Relaxed structures: amorphous SiO2/HfO2 with an oxide layer of 50% Li and 50% Y

Each slab has the added oxide between SiO2 below and HfO2 above. Learned potentials melted, quenched and relaxed it. DFT then relaxed only its middle, for up to 12 steps.

A slab (Hf24Li4O104Si24Y4), relaxed in r2SCAN:
160
Lattice="10.5 0 0 0 10.5 0 0 0 29" pbc="T T F"
O 5.676 0.878 5.438
O 5.989 3.707 5.57
O 4.788 8.552 5.654
O 7.83 5.786 5.846
O 5.156 6.067 6.201
Si 5.959 2.256 6.32
Si 6.423 5.077 6.346
O -0.001 6.681 6.293
O 2.629 6.923 6.332
Si 5.198 10.013 6.257
Si 4.192 7.309 6.56
O 2.158 2.069 6.715
O 1.403 4.589 6.71
Si 8.938 6.659 6.7
O 8.448 8.192 6.693
O 8.978 0.225 6.928
O 7.445 2.252 6.943
O 3.774 10.405 6.926
Si 1.363 6.176 7.033
O 10.113 2.678 7.236
O 6.44 9.789 7.278
O 4.737 2.256 7.42
Si 1.163 3.161 7.396
Si 3.377 1.341 7.51
Si 8.837 1.728 7.541
Si 8.029 9.513 7.486
O 6.666 4.734 7.94
O 8.926 6.031 8.211
O 4.245 7.67 8.158
O 1.363 6.406 8.661
O 6.693 7.176 8.781
Si 7.486 5.762 8.894
O 2.813 1.052 9.007
O 1.645 3.34 8.952
O 8.643 1.626 9.148
O 8.263 9.516 9.097
Si 5.213 7.354 9.398
O 0.732 8.951 9.801
Si 1.913 2.027 9.886
Si 0.825 7.303 9.917
Li 5.944 3.854 10.02
Si 8.24 0.326 10.073
O 5.113 5.827 10.144
O 0.659 1.098 10.206
O 7.777 4.893 10.225
O 9.858 6.871 10.478
O 4.978 8.383 10.607
O 6.88 0.731 10.859
O 2.025 6.976 10.932
Si 0.437 10.134 10.882
O 2.708 2.278 11.219
O 9.331 10.428 11.229
Si 8.367 4.128 11.59
O 9.462 2.986 11.679
O 4.483 4.005 11.689
O 6.956 3.224 11.775
Si 4.916 5.57 11.766
Si 9.403 6.995 12.055
Si 6.643 1.669 12.197
Si 3.787 2.699 12.315
O 1.174 10.042 12.286
O 3.786 6.436 12.422
O 5 1.601 12.474
O 8.964 5.423 12.48
Si 2.01 6.632 12.52
O 8.315 8.052 12.514
O 6.264 5.751 12.643
O 0.342 7.363 12.739
Y 4.123 8.932 12.673
O 1.567 5.123 12.941
Y 9.791 1.431 13.209
O 7.588 1.159 13.387
O 2.855 2.924 13.596
O 2.485 7.767 13.599
Si 1.685 3.952 14.062
O 5.529 9.502 14.17
O 0.224 3.277 14.283
Si 6.582 5.475 14.268
Hf 1.05 8.986 14.286
O 2.903 10.229 14.319
Y 7.7 8.938 14.396
O 9.776 10.006 14.413
O 7.532 4.161 14.509
O 7.543 6.685 14.846
O 5.131 5.291 14.92
Y 9.377 5.253 15.029
O 0.129 7.118 15.176
O 4.576 2.287 15.418
O 2.21 4.608 15.441
Hf 4.462 0.328 15.532
Li 6.653 2.448 15.638
O 2.063 8.476 16.068
Hf 4.324 4.07 16.277
O 6.307 0.521 16.452
Hf 1.566 6.493 16.458
O 6.207 3.869 17.121
O 10.498 5.226 17.099
O 3.406 5.882 17.16
O 3.353 0.249 17.37
O 0.011 10.245 17.576
O 7.239 8.841 17.662
Hf 1.718 9.359 17.84
O 3.455 3.388 18.077
Li 1.532 3.684 18.081
Li 9.117 8.792 18.141
O 1.08 7.439 18.251
Hf 6.853 0.247 18.379
O 8.302 1.881 18.444
O 1.335 2.034 18.86
Hf 6.873 3.405 18.891
Hf 3.354 1.501 19.002
O 5.508 1.788 18.96
Hf 10.152 5.895 19.041
O 5.031 6.978 18.996
Hf 10.084 1.039 19.064
Hf 3.684 5.493 19.077
O 8.719 7.197 19.072
Hf 6.712 7.843 19.307
O 8.695 4.485 19.476
O 1.67 4.998 19.509
O 5.611 9.633 19.543
O 8.695 10.069 19.549
O 5.322 4.477 19.625
O 1.947 10.152 19.6
O 3.492 0.789 21.164
O 6.992 0.792 21.165
O 10.485 0.793 21.165
O 3.494 6.038 21.163
O 6.991 6.042 21.163
O 10.485 6.043 21.164
O 3.497 3.513 21.355
O 6.997 3.515 21.361
O 10.497 3.517 21.361
O 3.498 8.763 21.357
O 6.998 8.766 21.361
O 10.496 8.767 21.361
Hf 1.747 4.629 21.648
Hf 5.247 4.63 21.648
Hf 1.748 9.879 21.648
Hf 5.248 9.88 21.649
Hf 8.745 4.633 21.65
Hf 8.746 9.883 21.652
Hf 3.497 2.043 22.748
Hf 3.497 7.293 22.746
Hf 6.997 7.293 22.75
Hf 10.496 7.296 22.749
Hf 6.997 2.045 22.751
Hf 10.496 2.046 22.75
O 1.744 0.75 23.118
O 5.247 0.75 23.12
O 8.742 0.753 23.125
O 1.744 6 23.116
O 5.247 5.999 23.119
O 8.742 6.002 23.122
O 1.749 3.191 23.174
O 5.245 3.192 23.175
O 8.748 3.195 23.176
O 1.749 8.441 23.174
O 5.246 8.441 23.175
O 8.748 8.444 23.177

A slab (Hf24Li4O104Si24Y4), relaxed in r2SCAN:
160
Lattice="10.5 0 0 0 10.5 0 0 0 28" pbc="T T F"
O 1.223 1.496 5.217
O 0.797 4.043 5.21
O 8.543 4.627 5.186
O 10.306 6.548 5.208
O 5.775 4.204 5.447
O 3.434 2.932 5.502
O 0.224 9.252 5.546
Si 10.056 5 5.691
Si 1.808 2.898 5.826
Si 1.114 0.074 5.999
Si 7.151 4.893 6.01
O 6.842 6.506 6.042
O 2.092 7.518 6.038
Si 0.482 7.724 6.09
O 2.669 10.062 6.052
O 4.549 8.046 6.348
Si 4.738 3.371 6.404
Si 3.081 8.616 6.686
Si 5.918 7.465 6.979
O 5.706 2.26 7.175
O 10.038 4.964 7.322
O 0.391 0.531 7.367
O 1.788 3.089 7.464
O 7.397 4.171 7.457
O 6.677 8.809 7.461
O 8.363 1.619 7.552
O 4.088 4.281 7.601
O 0.072 7.45 7.666
Si 7.131 2.637 7.942
Si 9.507 0.617 8.174
Si 2.647 4.184 8.336
O 1.87 5.605 8.326
Si 0.286 5.98 8.347
O 5.611 6.534 8.272
O 2.691 8.867 8.252
O 8.942 9.605 8.279
Si 7.537 9.067 8.807
Li 1.509 1.812 9.135
O 7.742 7.536 9.433
O 7.322 2.589 9.575
O 9.65 1.242 9.682
Si 6.38 6.651 9.668
O 2.699 3.482 9.764
Si 2.587 9.352 9.823
O 10.214 6.042 9.851
O 6.673 9.87 9.935
O 1.91 0.302 9.981
O 9.724 3.626 10.447
O 6.447 5.216 10.396
Si 8.704 2.377 10.45
O 5.385 7.603 10.504
O 1.861 8.21 10.648
O 4.064 9.774 10.604
Si 5.516 9.155 10.911
Si 10.268 4.979 11.148
Si 2.726 4.074 11.338
O 1.368 4.939 11.445
O 3.984 5.106 11.425
Si 5.565 5.047 11.78
O 8.382 2.077 11.99
Y 0.214 7.791 11.968
Y 2.276 0.7 12.232
O 2.742 2.777 12.208
O 9.569 5.64 12.383
O 6.091 9.046 12.447
O 5.785 3.643 12.527
O 6.154 6.267 12.673
O 8.46 7.943 12.657
O 0.592 9.792 12.734
Si 6.914 7.674 12.975
O 3.764 0.119 13.581
Si 8.316 2.036 13.624
O 0.749 7.203 13.985
O 8.933 0.628 14.085
O 6.702 1.817 14.054
Si 5.655 3.126 14.085
O 1.241 1.439 14.25
O 8.81 3.28 14.51
O 3.901 6.745 14.457
O 6.868 7.654 14.604
Hf 0.257 10.218 14.613
O 4.249 2.736 14.674
Y 9.233 6.712 14.755
O 1.905 4.434 14.853
Y 7.025 9.981 14.868
O 6.285 4.337 14.97
Si 3.643 10.211 15.117
Hf 2.1 6.335 15.238
O 2.191 9.314 15.275
Hf 2.382 2.624 15.389
O 9.296 8.892 15.464
Hf 5.386 6.16 15.562
O 5.059 9.636 15.617
O 3.189 0.754 16.331
Hf 8.091 3.808 16.361
O 0.055 6.006 16.353
O 7.76 5.773 16.484
O 7.632 0.305 16.746
O 0.312 0.35 16.747
O 3.922 5.4 16.741
O 2.185 7.329 17.057
O 5.631 7.357 17.157
O 1.766 2.877 17.336
O 6.631 3.016 17.353
Hf 2.066 9.466 17.408
Hf 9.171 9.563 17.427
O 9.281 2.828 17.638
Li 5.446 9.388 17.57
Li 2.977 4.192 17.956
O 0.301 8.54 18.125
Hf 0.456 6.531 18.247
O 7.843 8.404 18.174
O 3.733 8.859 18.242
Hf 0.422 1.763 18.304
Hf 3.917 6.848 18.31
Hf 7.287 1.487 18.389
Hf 7.297 6.574 18.379
Li 3.874 1.029 18.646
O 5.697 0.467 18.84
O 1.952 0.421 18.861
O 9.159 0.501 18.895
O 2.158 5.624 18.905
O 9.143 5.763 18.861
O 5.577 5.691 18.975
O 0.359 1.672 20.535
O 3.866 1.668 20.53
O 7.371 1.668 20.53
O 0.369 6.924 20.544
O 3.875 6.923 20.535
O 7.37 6.921 20.539
O 0.367 4.398 20.733
O 3.87 4.395 20.721
O 7.369 4.394 20.73
O 0.365 9.643 20.736
O 3.866 9.643 20.729
O 7.369 9.64 20.731
Hf 2.115 0.26 21.018
Hf 5.618 0.257 21.012
Hf 9.115 0.261 21.019
Hf 2.12 5.514 21.02
Hf 5.62 5.512 21.018
Hf 9.117 5.513 21.025
Hf 0.365 2.925 22.12
Hf 3.868 2.925 22.112
Hf 7.366 2.921 22.116
Hf 0.367 8.176 22.129
Hf 3.868 8.174 22.122
Hf 7.367 8.173 22.126
O 2.115 1.633 22.486
O 5.618 1.629 22.482
O 9.113 1.63 22.493
O 2.121 4.073 22.541
O 5.614 4.071 22.542
O 9.115 4.072 22.549
O 2.126 6.882 22.494
O 5.619 6.879 22.495
O 9.116 6.881 22.501
O 2.117 9.325 22.55
O 5.617 9.323 22.546
O 9.115 9.324 22.554

A slab (Hf24Li4O104Si24Y4), relaxed in r2SCAN:
160
Lattice="10.5 0 0 0 10.5 0 0 0 28" pbc="T T F"
O 4.267 8.167 5.339
O 5.078 5.465 5.392
O 4.216 2.88 5.467
O 3.462 0.288 5.582
O 9.48 2.924 5.779
O 6.843 3.628 5.831
O 1.594 2.156 5.861
Si 5.203 6.975 6.018
O 1.657 8.867 5.978
Si 3.172 1.799 6.138
Si 5.261 3.991 6.092
O 6.788 7.422 6.12
Si 3.259 9.254 6.089
O 10.28 0.239 6.214
O 8.656 5.58 6.301
Si 0.085 1.847 6.41
Si 8.335 3.964 6.406
O 9.494 8.159 6.35
Si 0.212 9.227 6.701
Si 8.275 7.118 6.782
O 4.516 6.729 7.458
O 3.427 1.845 7.749
O 4.916 3.97 7.704
O 3.715 9.208 7.659
O 0.013 2.103 8.012
O 8.313 3.641 7.986
O 0.502 9.185 8.32
O 8.092 7.309 8.402
Si 3.869 7.798 8.457
Si 4.4 2.756 8.678
Si 9.313 2.744 8.88
O 2.362 7.375 8.885
O 5.733 1.923 9.073
Si 1.064 8.136 9.441
Li 0.537 0.565 9.607
O 8.344 1.667 9.572
O 10.223 7.367 9.748
Si 8.646 7.112 9.895
O 4.633 7.843 9.907
O 3.696 3.259 10.007
O 10.101 3.556 9.98
Si 6.842 1.567 10.214
O 1.821 1.402 10.43
O 8.589 5.614 10.456
O 6.89 0.023 10.704
O 1.463 8.953 10.788
O 7.88 8.114 10.89
Si 9.859 4.753 11.032
O 0.773 5.568 11
Si 2.765 2.45 11.097
O 9.608 9.966 11.165
O 6.625 2.534 11.507
O 3.241 6.214 11.493
Si 4.42 7.35 11.479
Si 8.007 9.625 11.48
Li 2.841 10.271 11.699
O 2.257 3.701 12.01
Si 2.018 5.287 11.976
Si 0.394 9.367 12.001
O 3.704 1.54 12.126
O 5.735 6.611 12.095
O 9.555 4.263 12.482
O 4.119 8.577 12.476
O 1.156 10.47 12.808
O 0.031 8.018 12.892
Si 6.439 2.883 13.085
O 7.839 9.739 13.056
O 5.756 4.325 13.31
O 1.558 5.715 13.492
Si 5.998 5.923 13.546
Si 3.874 1.506 13.767
O 5.493 1.781 13.883
O 7.773 2.68 13.96
Si 0.963 7.163 14.031
O 7.514 6.181 14.051
O 3.571 0.034 14.358
O 2.83 2.491 14.466
Y 9.064 4.475 14.476
O 2.199 8.022 14.489
Y 0.994 1.1 14.632
Y 8.379 8.196 14.585
Hf 4.227 8.642 14.596
O 4.969 6.53 14.689
Y 7.46 0.7 15.03
O 10.218 6.653 14.997
O 10.389 2.877 15.137
O 6.193 9.165 15.079
O 9.668 10.049 15.143
Li 2.241 4.141 15.219
O 6.269 1.468 16.674
O 3.548 4.576 16.735
O 3.863 8.084 16.662
O 0.892 1.064 16.829
O 6.103 4.569 16.765
O 8.874 4.683 16.795
O 8.73 8.142 16.834
O 8.823 1.203 16.926
O 0.888 4.729 16.858
Hf 4.803 6.216 16.912
O 0.856 8.182 16.926
O 3.68 1.312 16.979
Hf 10.23 2.904 17.195
Hf 10.166 9.873 17.191
Hf 4.92 2.895 17.264
Hf 10.281 6.45 17.257
Li 4.86 10.238 17.371
O 6.407 6.64 18.102
Hf 7.518 4.693 18.315
Hf 2.43 8.246 18.336
O 6.466 9.896 18.31
Hf 2.356 1.095 18.406
Hf 7.453 1.206 18.398
Hf 2.284 4.673 18.411
Hf 7.53 8.274 18.471
O 1.2 2.888 18.583
O 1.186 9.899 18.629
O 6.37 2.957 18.727
O 3.75 6.359 18.716
O 1.222 6.455 18.681
O 8.904 3.006 18.811
O 8.921 6.393 18.834
O 3.706 3.037 18.898
O 3.66 9.884 18.873
O 8.961 9.905 18.856
O 2.544 1.186 20.506
O 7.793 1.183 20.506
O 2.544 4.684 20.508
O 7.791 4.686 20.508
O 2.543 8.185 20.505
O 7.794 8.181 20.505
O 5.071 1.186 20.707
O 10.323 1.182 20.706
O 5.071 4.688 20.706
O 10.321 4.68 20.707
O 5.072 8.186 20.704
O 10.322 8.183 20.704
Hf 3.961 2.936 20.991
Hf 9.21 2.931 20.992
Hf 3.96 6.437 20.991
Hf 9.211 6.432 20.99
Hf 3.961 9.935 20.991
Hf 9.212 9.934 20.991
Hf 1.3 1.181 22.094
Hf 6.546 1.184 22.093
Hf 1.297 4.68 22.093
Hf 6.546 4.685 22.094
Hf 1.296 8.181 22.092
Hf 6.549 8.184 22.092
O 0.153 2.931 22.518
O 2.595 2.933 22.464
O 5.401 2.938 22.519
O 7.841 2.933 22.463
O 0.154 6.432 22.516
O 2.595 6.435 22.465
O 5.404 6.438 22.518
O 7.845 6.436 22.465
O 0.153 9.932 22.517
O 2.595 9.933 22.464
O 5.403 9.934 22.518
O 7.844 9.936 22.462

A slab (Hf24Li4O104Si24Y4), relaxed in r2SCAN:
160
Lattice="10.5 0 0 0 10.5 0 0 0 28" pbc="T T F"
O 6.141 0.869 5.015
O 4.824 8.987 5.136
O 6.362 3.542 5.241
O 5.346 5.989 5.193
O 8.602 1.873 5.301
O 3.577 0.885 5.635
Si 7.016 2.098 5.641
Si 4.957 0.007 5.743
O 0.947 1.643 5.776
O 10.083 3.88 5.764
O 9.335 6.486 5.825
Si 5.143 7.518 5.803
O 1.465 5.712 5.869
Si 9.977 2.309 6.11
Si 5.979 4.816 6.171
Si 10.425 5.354 6.321
O 6.708 7.78 6.283
O 1.809 9.721 6.427
Si 2.174 0.802 6.455
Si 7.979 6.825 6.701
O 3.753 7.246 6.666
O 7.331 5.355 6.89
Si 2.366 6.455 7.02
O 6.782 2.084 7.254
O 5.356 10.391 7.34
O 5.014 4.557 7.452
O 1.222 7.476 7.565
O 9.706 1.882 7.657
Si 1.21 9.049 7.775
O 10.347 5.186 7.936
O 8.545 7.534 8.021
Si 6.513 0.741 8.111
O 2.41 1.189 8.052
O 2.702 5.34 8.147
O 10.334 9.829 8.05
O 7.905 10.429 8.13
Si 9.359 0.531 8.491
Li 1.23 4.098 8.492
Si 4.13 4.897 8.768
O 2.227 9.317 9.049
O 4.033 3.404 9.427
Si 2.476 0.378 9.457
O 6.08 1.39 9.529
Si 7.928 7.834 9.513
O 6.285 8.221 9.535
Li 9.73 4.63 9.595
O 4.782 5.99 9.746
O 0.479 3.229 9.819
O 9.351 1.065 10.053
O 3.77 0.849 10.241
Si 4.763 2.132 10.186
O 8.824 8.814 10.348
O 1.231 0.658 10.426
O 7.494 6.394 10.405
Si 5.891 6.923 10.475
Si 0.206 1.92 10.618
Li 0.096 9.249 10.762
Li 8.157 10.403 11.194
O 5.115 2.682 11.604
O 5.536 7.161 12.019
O 0.232 2.209 12.197
O 9.514 4.535 12.174
O 0.068 9.271 12.545
Si 0.151 3.693 12.91
O 3.563 8.755 12.912
O 1.589 4.519 12.985
Y 7.906 5.649 13.025
Si 5.562 3.041 13.135
O 8.166 10.28 13.145
O 6.165 4.515 13.17
O 6.815 1.992 13.343
Si 4.47 7.491 13.276
O 3.492 6.195 13.457
Si 9.285 9.105 13.483
O 8.591 7.65 13.643
Si 2.049 5.74 14.041
Y 1.785 9.138 14.036
O 4.348 2.739 14.113
Si 7.399 0.804 14.227
O 1.015 6.959 14.221
O 0.131 3.169 14.453
O 5.354 7.705 14.627
Y 2.404 2.692 14.878
O 8.822 5.02 14.993
O 9.895 9.336 14.998
O 6.3 10.447 15.024
O 1.846 0.585 15.097
O 8.542 1.416 15.222
O 2.231 4.964 15.475
Y 9.482 7.015 15.748
O 3.141 9.01 15.887
Hf 9.334 3.355 16.008
Hf 5.136 9.178 16.006
Hf 9.328 10.476 16.666
O 10.473 1.71 16.948
Hf 2.31 0.147 17.013
O 2.782 2.283 16.98
O 7.519 6.268 17.051
O 0.78 6.926 17.062
O 8.661 8.586 17.168
O 4.342 0.165 17.347
O 7.688 3.468 17.28
O 0.186 4.179 17.419
O 4.085 4.744 17.497
Hf 1.996 5.327 17.538
O 7.68 0.496 17.595
Hf 6.086 4.972 17.728
O 0.503 9.78 17.653
O 5.756 8.576 17.904
Hf 7.631 7.572 18.541
Hf 7.385 2.026 18.714
Hf 0.629 2.558 18.699
Hf 3.798 2.876 18.678
Hf 0.81 8.021 18.74
O 2.654 9.178 18.711
O 5.769 3.39 18.879
O 2.162 3.942 19.065
Hf 4.499 9.652 19.07
O 2.29 1.338 19.193
O 6.086 6.257 19.207
O 2.163 6.576 19.171
O 9.438 6.995 19.237
O 5.663 0.931 19.345
O 9.347 1.738 19.305
O 0.576 2.621 20.877
O 4.07 2.624 20.875
O 7.578 2.621 20.873
O 0.575 7.871 20.872
O 4.07 7.873 20.871
O 7.578 7.871 20.869
O 0.579 0.094 21.066
O 4.078 0.098 21.066
O 7.579 0.096 21.067
O 0.581 5.343 21.067
O 4.078 5.347 21.066
O 7.58 5.345 21.061
Hf 2.328 1.215 21.359
Hf 5.829 1.213 21.358
Hf 9.33 1.213 21.359
Hf 2.328 6.464 21.358
Hf 5.83 6.463 21.353
Hf 9.331 6.462 21.354
Hf 0.579 3.878 22.46
Hf 4.078 3.88 22.458
Hf 7.58 3.879 22.454
Hf 0.578 9.126 22.456
Hf 4.077 9.13 22.456
Hf 7.579 9.125 22.454
O 2.327 2.588 22.831
O 5.828 2.588 22.826
O 9.329 2.585 22.829
O 2.326 7.837 22.827
O 5.829 7.837 22.821
O 9.328 7.834 22.824
O 2.331 5.03 22.888
O 5.831 5.029 22.881
O 9.328 5.028 22.883
O 2.329 10.279 22.885
O 5.828 10.277 22.884
O 9.329 10.276 22.886

A slab (Hf24Li4O104Si24Y4), relaxed in r2SCAN:
160
Lattice="10.5 0 0 0 10.5 0 0 0 28" pbc="T T F"
O 1.266 4.502 5.121
O 0.423 7.21 5.229
O 9.204 5.132 5.298
O 2.024 1.841 5.446
O 6.231 4.824 5.486
O 1.295 9.807 5.514
O 7.524 7.031 5.554
O 6.347 9.361 5.635
Si 0.225 5.643 5.685
O 9.134 9.117 5.669
O 3.734 3.728 5.83
Si 2.143 3.384 5.95
Si 7.704 5.474 5.892
Si 0.193 8.676 5.954
O 3.873 10.435 6.038
Si 7.675 8.526 6.116
Si 2.305 0.413 6.18
Si 4.957 4.532 6.514
Si 5.14 9.681 6.711
O 4.251 5.845 7.152
O 0.579 5.734 7.279
O 7.866 5.01 7.441
O 4.654 8.32 7.45
O 1.551 3.405 7.492
O 0.396 8.59 7.546
O 5.615 3.677 7.731
O 7.579 8.41 7.741
O 2.048 0.667 7.763
O 5.914 10.472 7.912
O 7.849 2.363 8.18
Si 4.088 7.032 8.24
Si 7.139 3.821 8.26
Si 1.022 4.642 8.403
O 2.556 7.418 8.59
Si 7.001 9.549 8.736
Si 1.189 8.236 8.894
O 8.223 0.009 9.177
O 10.245 4.021 9.181
Si 1.976 0.671 9.362
O 5.055 6.721 9.438
O 2.172 4.983 9.537
Si 7.891 1.52 9.63
O 1.528 9.629 9.626
O 7.151 4.249 9.837
O 0.842 1.687 9.9
Li 4.309 2.303 9.863
O 3.418 0.674 10.024
O 6.459 8.779 10.034
O 0.348 7.56 10.112
Si 10.395 2.91 10.373
O 4.681 4.424 10.372
Li 3.282 9.346 10.504
O 6.502 1.36 10.56
O 8.966 2.176 10.613
Si 5.678 7.533 10.68
Si 3.069 4.444 10.873
Si 6.125 4.745 10.977
O 2.873 2.911 11.093
O 6.501 6.312 11.421
O 4.518 8.062 11.589
O 0.259 3.755 11.683
Si 0.554 7.892 11.737
Li 3.438 1.437 11.89
Si 6.331 0.531 12.016
O 1.951 8.655 12.057
O 7.479 9.907 12.149
O 3.065 5.381 12.18
O 4.817 0.092 12.281
O 6.313 4.056 12.439
O 0.472 6.42 12.375
O 9.843 8.822 12.367
Si 0.001 4.921 12.796
O 6.736 1.602 13.215
O 8.972 4.995 13.21
Hf 3.652 8.975 13.179
Si 8.53 9.243 13.204
Si 5.875 2.965 13.593
O 4.314 2.701 13.725
O 1.034 4.525 14.005
Y 7.259 5.857 13.955
O 7.837 7.976 13.953
Hf 3.072 5.519 14.214
O 3.033 7.462 14.441
O 2.855 10.28 14.513
O 8.621 10.329 14.457
O 5.055 5.259 14.689
O 5.127 8.844 14.675
O 6.793 3.324 14.91
O 9.558 2.912 15.164
Hf 8.132 1.636 15.307
Y 3.078 1.863 15.37
Y 6.962 8.996 15.841
Hf 0.407 4.184 15.996
O 2.423 4.812 15.981
Hf 3.625 9.025 16.078
O 10.183 6.077 16.202
O 6.476 0.626 16.311
O 7.36 5.915 16.253
Hf 5.808 4.466 16.509
O 1.411 2.427 16.682
O 4.588 2.811 16.694
O 3.546 0.336 16.955
O 2.343 7.897 17.085
O 8.899 1.223 17.181
O 5.284 8.633 17.349
Li 2.947 5.928 17.37
O 4.779 5.728 17.545
Hf 8.925 6.32 17.645
O 8.453 8.568 17.551
O 9.495 4.253 17.846
Hf 5.419 1.456 17.908
O 6.819 3.186 17.861
Y 1.809 1.172 18.373
O 0.516 9.684 18.38
Hf 9.046 10.188 18.558
Hf 8.631 2.716 18.697
Hf 5.333 7.189 18.683
Hf 1.558 8.036 18.865
O 0.056 6.804 19.006
O 7.247 0.988 19.125
O 7.156 6.506 19.08
O 3.798 1.384 19.183
O 10.252 1.463 19.215
O 3.397 7.045 19.249
O 1.807 4.979 20.778
O 5.311 4.97 20.781
O 8.807 4.974 20.778
O 1.802 10.225 20.778
O 5.308 10.221 20.783
O 8.799 10.224 20.781
O 1.807 2.249 20.98
O 5.308 2.246 20.986
O 8.805 2.249 20.982
O 1.805 7.501 20.964
O 5.304 7.495 20.971
O 8.802 7.498 20.968
Hf 0.054 1.135 21.267
Hf 3.555 1.135 21.274
Hf 7.056 1.132 21.275
Hf 0.054 6.384 21.256
Hf 3.553 6.382 21.262
Hf 7.054 6.379 21.262
Hf 1.807 3.72 22.364
Hf 5.309 3.717 22.368
Hf 8.809 3.72 22.366
Hf 1.803 8.965 22.357
Hf 5.305 8.962 22.362
Hf 8.803 8.963 22.36
O 0.056 5.009 22.729
O 3.554 5.008 22.733
O 7.059 5.007 22.736
O 0.05 10.254 22.732
O 3.55 10.253 22.736
O 7.053 10.251 22.741
O 0.058 2.569 22.795
O 3.556 2.568 22.8
O 7.058 2.567 22.803
O 0.055 7.813 22.784
O 3.552 7.813 22.788
O 7.054 7.811 22.788

A slab (Hf24Li4O104Si24Y4), relaxed in r2SCAN:
160
Lattice="10.5 0 0 0 10.5 0 0 0 28" pbc="T T F"
O 4.432 2.27 5.114
O 1.666 3.479 5.231
O 6.175 0.134 5.399
O 7.003 2.709 5.531
O 9.395 3.806 5.458
Si 5.783 1.675 5.841
Si 3.135 2.977 5.847
O 8.606 9.774 5.782
O 7.207 5.324 6.074
O 6.801 7.912 6.056
O 0.163 8.031 6.105
Si 0.353 3.848 6.182
Si 7.929 3.869 6.184
Si 7.053 9.508 6.225
O 0.58 0.2 6.339
O 3.737 4.37 6.412
Si 10.016 9.482 6.522
O 2.503 6.864 6.558
O 0.433 5.36 6.799
O 2.725 1.775 6.852
Si 6.63 6.561 6.96
Si 0.928 6.899 7.011
Si 3.577 5.791 7.157
O 5.041 6.431 7.249
Si 1.262 1.297 7.342
O 0.365 2.667 7.329
O 5.627 1.62 7.475
O 8.175 3.65 7.771
O 6.676 9.743 7.798
O 9.646 9.429 8.09
O 7.392 6.573 8.405
Si 6.426 0.661 8.533
O 2.892 5.455 8.589
O 0.65 7.372 8.567
O 1.536 0.612 8.77
O 7.923 1.244 8.796
Si 7.795 2.867 9.138
Si 10.291 8.514 9.264
O 6.265 3.148 9.668
Si 7.563 7.314 9.817
O 5.675 0.359 9.91
Si 3.505 5.262 10.072
O 9.017 7.966 10.102
O 6.457 8.424 10.18
Si 1.028 0.318 10.323
O 4.836 6.146 10.29
O 0.813 9.177 10.292
O 8.603 3.36 10.437
O 3.83 3.696 10.369
O 10.161 0.921 10.778
O 7.397 6.125 10.884
Si 5.285 3.246 10.976
Si 5.838 9.669 11.015
O 0.088 4.798 11.161
O 2.519 5.772 11.291
O 2.275 0.538 11.39
Li 8.857 10.287 11.376
Si 5.902 6.011 11.54
O 4.344 9.348 11.511
Si 9.282 3.968 11.725
O 5.242 2.005 11.949
O 5.737 4.457 12.015
Si 1.231 5.352 12.132
O 6.854 9.986 12.242
Si 3.118 10.006 12.319
O 9.807 2.753 12.713
O 5.777 7.056 12.704
O 2.107 8.798 12.78
O 8.627 4.95 12.869
Li 7.325 8.058 12.948
O 9.879 8.922 13.139
O 1.605 4.035 13.192
O 0.799 6.53 13.192
Si 0.792 8.185 13.448
O 3.708 0.186 13.69
Y 5.643 1.228 13.808
Si 0.411 3.003 13.846
Li 5.761 6.516 14.376
O 0.78 1.62 14.577
Y 9.512 10.393 14.73
O 7.664 0.967 14.849
Hf 8.599 5.13 14.801
O 7.61 6.84 14.843
Li 2.441 0.76 14.862
Y 2.985 4.778 14.881
O 3.98 6.638 14.942
O 4.286 2.961 15.142
O 10.432 3.943 15.101
O 0.941 8.396 15.082
O 7.338 3.715 15.16
Hf 7.553 2.217 16.494
O 5.679 1.013 16.606
O 9.28 8.985 16.558
O 9.511 1.104 16.682
O 2.281 3.662 16.668
O 2.132 6.23 16.684
O 9.542 6.252 16.681
Hf 4.009 7.379 16.744
O 2.287 1.161 16.807
O 5.702 6.114 16.788
Y 7.472 7.577 16.915
Hf 0.6 7.759 16.95
Hf 4.129 2.401 17.029
Hf 0.51 2.53 17.012
O 5.444 8.78 17.105
O 8.988 3.486 17.339
O 2.599 8.761 17.283
O 6.088 3.289 17.53
Hf 2.26 5.015 18.315
Hf 5.944 10.347 18.271
Hf 9.252 10.263 18.259
Hf 2.162 10.382 18.344
Hf 5.671 4.999 18.372
Hf 9.442 5.116 18.352
O 3.926 3.831 18.533
O 0.61 3.866 18.547
O 7.588 9.132 18.547
O 0.46 9.159 18.458
O 7.569 1.161 18.618
O 4.07 0.831 18.748
O 7.57 6.035 18.729
O 3.976 6.414 18.724
O 0.533 1.191 18.768
O 0.576 6.431 18.792
O 2.297 5.196 20.444
O 5.796 5.199 20.442
O 9.305 5.197 20.443
O 2.298 10.446 20.443
O 5.799 10.45 20.443
O 9.306 10.446 20.443
O 2.297 2.474 20.639
O 5.794 2.477 20.636
O 9.295 2.474 20.641
O 2.294 7.724 20.642
O 5.794 7.726 20.639
O 9.291 7.723 20.641
Hf 0.546 1.361 20.926
Hf 4.045 1.363 20.926
Hf 7.544 1.365 20.927
Hf 0.543 6.611 20.929
Hf 4.043 6.614 20.928
Hf 7.542 6.613 20.929
Hf 2.297 3.948 22.028
Hf 5.795 3.949 22.026
Hf 9.298 3.948 22.027
Hf 2.295 9.199 22.028
Hf 5.794 9.199 22.028
Hf 9.295 9.197 22.028
O 0.547 5.242 22.403
O 4.045 5.244 22.401
O 7.546 5.242 22.398
O 0.547 10.491 22.401
O 4.044 10.493 22.399
O 7.546 10.493 22.398
O 0.546 2.802 22.45
O 4.047 2.802 22.453
O 7.543 2.803 22.452
O 0.542 8.051 22.453
O 4.045 8.053 22.453
O 7.54 8.052 22.456
